Relaxed surfaces of Ni4GeAs (Pnma)

Miller indices refer to the conventional cell with roughly a = 6.3 Å, b = 3.1 Å, c = 14.9 Å. A slab's termination, or an adsorbate's site, needn't be the most stable one. Unless it was free, the lattice is the bulk crystal's, which may come from another functional.

A (110) slab with Cl added as an adsorbate (As16ClGe16Ni64), relaxed in r2SCAN with the first 48 atoms held:
97
Lattice="6.9756 0 0 0 14.9698 0 0 0 25.7167" pbc="T T F"
As 1.79 0.914 5.776
Ni 3.419 2.241 6.503
Ni 0.947 13.936 6.483
Ni 3.408 14.375 6.506
Ni 1 2.944 6.618
Ge 5.611 2.847 6.694
As 5.671 13.927 6.67
Ge 2.284 12.218 7.03
Ni 6.848 0.961 7.362
Ni 6.436 4.872 7.452
As 4.934 6.511 7.517
Ni 6.904 11.937 7.611
Ni 3.963 4.328 7.687
Ni 6.385 8.256 7.738
Ni 3.92 8.505 7.85
Ge 1.656 4.677 8.008
As 1.677 8.447 7.962
Ni 4.387 12.499 8.011
Ni 4.481 0.888 8.14
Ge 5.249 10.321 8.11
Ni 2.43 2.508 8.665
Ni 2.819 10.613 8.739
Ni 2.929 6.445 8.756
Ni 2.412 14.098 8.768
Ni 6.743 14.003 8.913
Ni 6.871 2.993 8.99
Ni 0.426 6.54 9.169
Ni 0.347 9.991 9.252
As 1.069 0.892 9.422
Ge 4.525 2.862 9.559
Ni 5.31 5.127 9.716
Ge 1.113 12.179 9.657
As 4.576 14.114 9.672
Ni 5.255 8.475 10.046
Ni 2.643 8.532 10.181
Ni 5.717 11.896 10.187
Ni 5.847 1.025 10.265
Ni 2.78 4.395 10.34
Ni 3.156 0.909 10.68
Ni 3.197 12.52 10.65
Ge 0.357 4.649 10.773
As 3.989 6.628 10.808
As 0.417 8.347 10.845
Ge 3.976 10.334 10.952
Ni 1.09 2.464 11.203
Ni 1.07 14.057 11.27
Ni 1.714 6.464 11.389
Ni 1.563 10.619 11.473
Ni 5.561 3.138 11.744
Ni 5.393 13.944 11.826
Ni 6.051 6.58 11.938
Ni 6.055 9.95 11.964
Ge 3.151 2.856 12.26
As 6.709 0.862 12.369
Ge 6.773 12.144 12.411
As 3.128 14.116 12.413
Ni 3.971 8.433 12.548
Ni 3.917 5.044 12.573
Ni 4.364 11.836 12.896
Ni 4.482 1.042 13.027
Ni 1.402 4.414 13.028
Ni 1.295 8.526 12.969
Ni 1.875 1.002 13.166
Ni 1.821 12.583 13.467
Ge 6.009 4.704 13.552
As 2.556 6.665 13.56
Ge 2.609 10.34 13.672
As 6.048 8.415 13.763
Ni 6.78 2.504 13.966
Ni 6.699 14.02 14.018
Ni 0.2 10.516 14.174
Ni 0.371 6.542 14.287
Ni 4.717 6.64 14.429
Ni 4.309 3.118 14.461
Ni 4.196 13.917 14.451
Ni 4.634 9.9 14.733
Ge 1.881 2.826 15.098
As 5.46 0.945 15.242
Ni 2.754 5.006 15.176
Ni 2.664 8.402 15.163
Ge 5.463 12.129 15.154
Ni 3.216 1.013 15.36
Ni 0.755 0.742 15.46
Ni 3.149 11.812 15.528
Ni 0.246 4.461 15.573
Ni 0.678 12.383 15.727
As 2.224 13.984 15.744
Ni 0.285 8.481 15.838
Ge 4.86 4.705 16.167
As 1.474 6.467 16.523
Ge 1.485 10.372 16.527
Ni 6.135 10.475 16.625
Ni 6.201 6.433 16.686
Ni 3.741 6.81 16.706
Ni 3.674 9.856 17.011
As 5.322 8.388 17.261
Cl 2.436 10.211 18.821
